Relaxed surfaces of C5Ti6Sb (P-3m1)

Miller indices refer to the conventional cell with roughly a = 3.1 Å, c = 16.6 Å. A slab's termination, or an adsorbate's site, needn't be the most stable one. Unless it was free, the lattice is the bulk crystal's, which may come from another functional.

A (0001) slab (10 C, 2 Sb and 12 Ti atoms, net moment 1.3 μB), relaxed in r2SCAN:
24
Lattice="3.1183 0 0 0 5.401 0 0 0 31.4344" pbc="T T F"
Sb 0 5.296 7.427
Ti 0 1.794 9.658
Ti 1.559 4.499 9.689
C 1.559 0.914 10.701
C 0 3.595 10.718
Ti 1.559 2.7 12.078
Ti 0 5.399 12.083
C 0 1.798 13.233
C 1.559 4.502 13.235
Ti 1.559 0.9 14.503
Ti 0 3.601 14.502
C 0 0 15.718
C 1.559 2.7 15.716
Ti 0 1.801 16.931
Ti 1.559 4.501 16.932
C 1.559 0.903 18.201
C 0 3.6 18.2
Ti 0 0.001 19.356
Ti 1.559 2.703 19.351
C 0 1.786 20.733
C 1.559 4.507 20.716
Ti 0 3.602 21.745
Ti 1.559 0.906 21.776
Sb 1.559 2.805 24.007

A (01-16) slab (30 C, 6 Sb and 36 Ti atoms, net moment 1 μB), relaxed in r2SCAN with the first 28 atoms held:
72
Lattice="3.1183 0 0 0 23.2934 0 0 0 26.3224" pbc="T T F"
Ti 0 9.341 11.23
Ti 1.559 15.831 11.212
C 0 17.187 11.151
C 1.559 7.984 11.291
Ti 0 6.375 11.596
C 1.559 4.916 11.757
Ti 0 3.38 11.991
C 1.559 1.879 12.191
Sb 0 13.525 12.191
Ti 0 0.377 12.392
C 1.559 22.135 12.626
Ti 0 20.675 12.786
C 1.559 19.066 13.091
C 0 9.863 13.231
Ti 1.559 11.22 13.17
Ti 0 17.709 13.152
Ti 1.559 8.254 13.536
C 0 6.794 13.697
Ti 1.559 5.258 13.931
C 0 3.757 14.131
Sb 1.559 15.404 14.131
Ti 1.559 2.256 14.332
C 0 0.72 14.566
Ti 1.559 22.554 14.726
C 0 20.944 15.031
Ti 0 13.098 15.11
Ti 1.559 19.588 15.092
C 1.559 11.741 15.171
Sb 0 8.337 6.896
C 1.559 4.236 7.437
Ti 0 5.539 7.383
Ti 0 2.64 7.814
C 1.559 1.208 7.899
Ti 0 22.986 8.233
C 1.559 21.477 8.328
C 1.559 18.425 8.737
Ti 0 20.006 8.651
Ti 0 17.031 9.046
C 1.559 15.312 9.147
Ti 1.559 7.454 9.254
C 0 6.073 9.391
Ti 0 14.046 9.402
Ti 1.559 4.504 9.686
C 0 3.041 9.836
Sb 1.559 11.315 9.842
Ti 1.559 1.518 10.096
C 0 0.024 10.265
Ti 1.559 21.811 10.503
C 0 20.289 10.692
Ti 1.559 18.804 10.903
Ti 0 10.125 15.42
C 1.559 8.64 15.63
Ti 0 7.118 15.819
C 1.559 5.611 16.057
Ti 0 4.117 16.227
C 1.559 2.594 16.487
Sb 0 17.614 16.48
Ti 0 1.132 16.637
Ti 1.559 14.883 16.92
C 1.559 22.856 16.931
Ti 0 21.475 17.069
C 0 13.617 17.175
Ti 1.559 11.898 17.277
C 0 10.504 17.585
Ti 1.559 8.922 17.671
C 0 7.452 17.994
Ti 1.559 5.943 18.089
C 0 4.427 18.423
Ti 1.559 2.995 18.509
Ti 1.559 0.097 18.939
C 0 1.4 18.885
Sb 1.559 20.592 19.427

A (01-12) slab (20 C, 4 Sb and 24 Ti atoms, net moment 1.5 μB), relaxed in r2SCAN:
48
Lattice="3.1183 0 0 0 17.5844 0 0 0 27.2724" pbc="T T F"
Ti 1.559 10.773 7.45
C 0 11.95 7.913
Ti 1.559 13.401 8.652
C 0 14.752 8.993
Sb 1.559 8.691 9.148
Ti 1.559 16.151 9.584
C 0 0.015 9.883
Ti 0 11.278 9.965
Ti 1.559 1.401 10.409
C 1.559 12.547 10.59
C 0 2.903 10.719
Ti 0 14.067 11.106
Ti 1.559 4.243 11.225
C 0 5.824 11.519
C 1.559 15.487 11.55
Ti 1.559 7.071 11.917
Ti 0 16.945 11.997
Sb 0 9.579 12.161
C 1.559 0.823 12.394
Ti 1.559 12.044 12.64
Ti 0 2.264 12.83
C 1.559 3.758 13.229
C 0 13.305 13.214
Ti 1.559 14.892 13.595
Ti 0 5.181 13.677
C 0 16.315 14.043
C 1.559 6.768 14.058
Ti 1.559 0.225 14.442
Ti 0 8.029 14.632
C 0 1.666 14.878
Sb 1.559 10.494 15.111
Ti 1.559 3.128 15.275
Ti 0 13.002 15.355
C 0 4.585 15.722
C 1.559 14.249 15.753
Ti 0 15.829 16.048
Ti 1.559 6.006 16.166
C 1.559 17.17 16.554
C 0 7.526 16.683
Ti 0 1.088 16.863
Ti 1.559 8.794 17.307
C 1.559 2.473 17.389
Ti 0 3.921 17.688
Sb 0 11.382 18.124
C 1.559 5.321 18.279
Ti 0 6.672 18.62
C 1.559 8.123 19.359
Ti 0 9.3 19.822

A (01-15) slab (25 C, 5 Sb and 30 Ti atoms, net moment 1.4 μB), relaxed in r2SCAN with the first 20 atoms held:
60
Lattice="3.1183 0 0 -1.5591 21.5025 0 0 0 24.5031" pbc="T T F"
Ti 1.559 21.32 10.438
C 0 19.807 10.503
Ti 1.559 18.293 10.567
Ti 1.559 15.275 10.689
C 0 16.743 10.661
Ti 1.559 12.288 10.786
C 0 13.645 10.848
Sb 0 9.903 11.553
C 0 6.162 12.259
Ti 1.559 7.519 12.321
C 0 3.064 12.445
Ti 1.559 4.532 12.417
Ti 1.559 1.513 12.54
C 0 0 12.604
Ti 0 19.989 12.669
Ti 0 16.97 12.791
C 1.559 18.439 12.763
Ti 0 13.983 12.888
C 1.559 15.34 12.95
Sb 1.559 11.599 13.655
Sb 0 6.163 6.938
C 0 2.694 8.078
Ti 1.559 4.023 8.078
Ti 1.559 1.136 8.3
C 1.559 21.185 8.252
C 1.559 18.147 8.396
Ti 0 19.672 8.441
C 1.559 15.087 8.531
Ti 0 16.669 8.585
C 1.559 11.987 8.671
Ti 0 13.675 8.724
Ti 0 10.71 8.808
Sb 1.559 8.084 9.143
C 1.559 4.45 10.131
Ti 0 5.825 10.135
Ti 0 2.839 10.325
C 1.559 1.364 10.352
C 1.559 7.803 14.352
Ti 0 9.219 14.363
C 1.559 4.711 14.542
Ti 0 6.209 14.463
Ti 0 3.182 14.593
Ti 0 0.156 14.726
C 1.559 1.661 14.695
C 0 20.115 14.849
Ti 1.559 18.643 14.86
Ti 1.559 15.654 15.021
C 0 17.045 15.044
Sb 0 13.626 16.286
Ti 1.559 7.824 16.442
Ti 1.559 10.823 16.355
C 0 9.544 16.494
Ti 1.559 4.813 16.599
C 0 6.402 16.641
Ti 1.559 1.803 16.746
C 0 3.32 16.789
C 0 0.259 16.945
Ti 0 20.331 16.896
Ti 0 17.395 17.049
C 1.559 18.686 17.131

A (01-13) slab (25 C, 5 Sb and 30 Ti atoms, net moment 1.1 μB), relaxed in r2SCAN with the first 23 atoms held:
60
Lattice="3.1183 0 0 -1.5591 18.5923 0 0 0 27.2698" pbc="T T F"
Ti 1.559 1.489 11.484
C 0 3.02 11.742
Ti 1.559 4.457 12.047
Ti 1.559 12.38 12.211
C 0 6.081 12.261
Sb 0 9.885 12.42
Ti 1.559 7.389 12.628
C 0 13.688 12.578
Ti 1.559 15.312 12.792
C 0 16.749 13.097
Ti 1.559 18.28 13.355
C 1.559 1.177 13.635
Ti 0 2.665 13.914
C 1.559 4.197 14.173
Ti 0 5.634 14.477
Ti 0 13.557 14.642
C 1.559 7.258 14.691
Sb 1.559 11.061 14.85
C 1.559 14.865 15.009
Ti 0 8.565 15.058
Ti 0 16.489 15.223
C 1.559 17.925 15.528
Ti 1.559 0.865 15.786
Ti 1.558 10.377 7.255
C -0.001 11.581 7.62
Ti 1.559 13.135 8.128
C 0 14.536 8.267
Ti 1.559 16.019 8.673
C 0 17.504 8.81
Ti 0 0.357 9.18
Sb 1.559 8.468 9.199
C 1.559 1.89 9.333
Ti 0 3.28 9.701
Ti -0.001 11.184 9.75
C 1.559 4.878 9.846
Ti 0 6.16 10.141
C 1.559 12.545 10.143
Ti 0 14.148 10.432
C 1.559 15.625 10.696
Ti 0 17.119 10.986
C 0 0.028 11.217
C 0 2.326 16.053
Ti 1.559 3.828 16.284
C 0 5.324 16.575
Ti 1.559 6.799 16.833
C 0 8.414 17.134
Ti 1.559 14.773 17.128
C 0 16.06 17.42
Ti 1.56 9.763 17.545
Ti 1.559 17.66 17.57
C 1.559 0.462 17.935
Sb 0 12.441 18.007
Ti 0 1.997 18.091
C 1.559 3.444 18.459
Ti 0 4.933 18.597
C 1.559 6.42 18.998
Ti 0 7.828 19.15
C 1.56 9.379 19.608
Ti 0 10.59 20.135
Sb 1.56 12.209 21.875

A (01-16) slab (30 C, 6 Sb and 36 Ti atoms, net moment 2.8 μB), relaxed in r2SCAN with the first 27 atoms held:
72
Lattice="3.1183 0 0 0 23.2934 0 0 0 27.3016" pbc="T T F"
Ti 0 19.914 11.431
C 1.559 18.378 11.665
Ti 0 16.918 11.825
C 1.559 15.309 12.13
Ti 1.559 7.463 12.209
Ti 0 13.952 12.191
C 0 6.106 12.27
Ti 1.559 4.497 12.575
C 0 3.037 12.736
Ti 1.559 1.501 12.97
C 0 0 13.17
Sb 1.559 11.647 13.17
Ti 1.559 21.792 13.371
C 0 20.256 13.605
Ti 1.559 18.797 13.765
Ti 0 9.341 14.149
Ti 1.559 15.831 14.131
C 0 17.187 14.07
C 1.559 7.984 14.21
Ti 0 6.375 14.515
C 1.559 4.916 14.676
Ti 0 3.38 14.91
C 1.559 1.879 15.11
Sb 0 13.525 15.11
Ti 0 0.377 15.311
C 1.559 22.135 15.545
Ti 0 20.675 15.706
Sb 0 5.651 7.04
Ti 1.559 3.593 8.327
C 0 2.271 8.437
Ti 1.559 0.735 8.803
C 0 22.586 8.879
Sb 1.559 7.678 8.986
Ti 1.559 21.098 9.197
C 0 19.579 9.288
Ti 1.559 18.118 9.603
C 0 16.544 9.691
Ti 1.559 15.152 10.01
C 0 13.473 10.107
Ti 0 5.553 10.208
C 1.559 4.185 10.334
Ti 1.559 12.216 10.367
Ti 0 2.61 10.66
C 1.559 1.147 10.824
Sb 0 9.648 11.039
Ti 0 22.919 11.077
C 1.559 21.42 11.234
Ti 1.559 11.216 16.034
C 1.559 19.081 16.022
Ti 0 17.69 16.099
C 0 9.815 16.152
Ti 1.559 8.238 16.398
C 0 6.752 16.609
Ti 1.559 5.236 16.798
C 0 3.728 17.035
Ti 1.559 2.235 17.203
C 0 0.703 17.467
Sb 1.559 15.78 17.529
Ti 1.559 22.541 17.619
Ti 0 13.001 17.87
Ti 1.559 19.561 18.009
C 0 20.918 17.96
C 1.559 11.736 18.123
Ti 0 10.023 18.232
C 1.559 8.62 18.559
Ti 0 7.045 18.65
C 1.559 5.568 18.974
Ti 0 4.066 19.066
C 1.559 2.542 19.403
Ti 0 1.121 19.485
Ti 0 21.524 19.923
C 1.559 22.809 19.867

A (01-17) slab (30 C, 6 Sb and 36 Ti atoms, net moment 2.7 μB), relaxed in r2SCAN with the first 29 atoms held:
72
Lattice="3.1183 0 0 -1.5591 25.2465 0 0 0 26.7133" pbc="T T F"
C 1.559 22.252 11.338
Ti 0 6.46 11.523
Sb 0 13.634 11.567
Ti 0 20.809 11.611
C 1.559 5.017 11.795
C 1.559 19.228 12.038
Ti 0 3.503 12.146
Ti 0 17.88 12.203
C 1.559 2.022 12.462
Ti 1.559 11.411 12.72
Ti 0 0.541 12.777
C 0 10.063 12.885
C 0 24.274 13.128
Ti 1.559 8.482 13.313
Sb 1.559 15.656 13.357
Ti 1.559 22.831 13.401
C 0 7.039 13.585
C 0 21.25 13.828
Ti 1.559 5.526 13.936
Ti 1.559 19.902 13.993
C 0 4.044 14.252
Ti 0 13.433 14.51
Ti 1.559 2.563 14.567
C 1.559 12.085 14.675
C 0 1.049 14.918
Ti 0 10.504 15.103
Sb 0 17.678 15.147
Ti 0 24.853 15.191
C 1.559 9.061 15.375
Ti 0 5.301 7.385
C 1.559 4.024 7.541
Ti 0 2.448 8.044
C 1.559 1.036 8.233
Ti 1.559 24.79 8.687
C 0 23.295 8.886
Ti 1.559 7.427 9.169
C 0 6.066 9.287
Sb 1.559 11.057 9.337
Ti 1.559 21.851 9.312
C 0 20.287 9.514
Ti 1.559 4.46 9.759
Ti 1.559 18.91 9.932
C 0 3.017 10.022
C 0 17.25 10.147
Ti 1.559 1.505 10.404
Ti 1.559 16.022 10.544
C 0 0.025 10.683
Ti 0 9.361 10.934
Ti 0 23.783 11.037
C 1.559 7.985 11.125
C 1.559 23.299 15.63
Ti 0 7.533 15.674
Ti 0 21.927 15.837
C 1.559 6.049 16.03
Ti 1.559 15.274 16.169
Ti 0 4.572 16.311
C 0 14.052 16.566
C 1.559 3.077 16.69
Ti 1.559 12.395 16.787
Ti 0 1.634 16.939
Sb 1.559 19.864 17.12
C 0 11.026 17.202
C 1.559 0.114 17.361
Ti 1.559 9.458 17.403
Ti 1.559 23.996 17.569
C 0 8.019 17.831
Ti 1.559 6.527 18.031
C 0 5.032 18.486
Ti 1.559 3.621 18.675
Sb 0 22.239 19.13
C 0 2.026 19.174
Ti 1.559 0.738 19.295
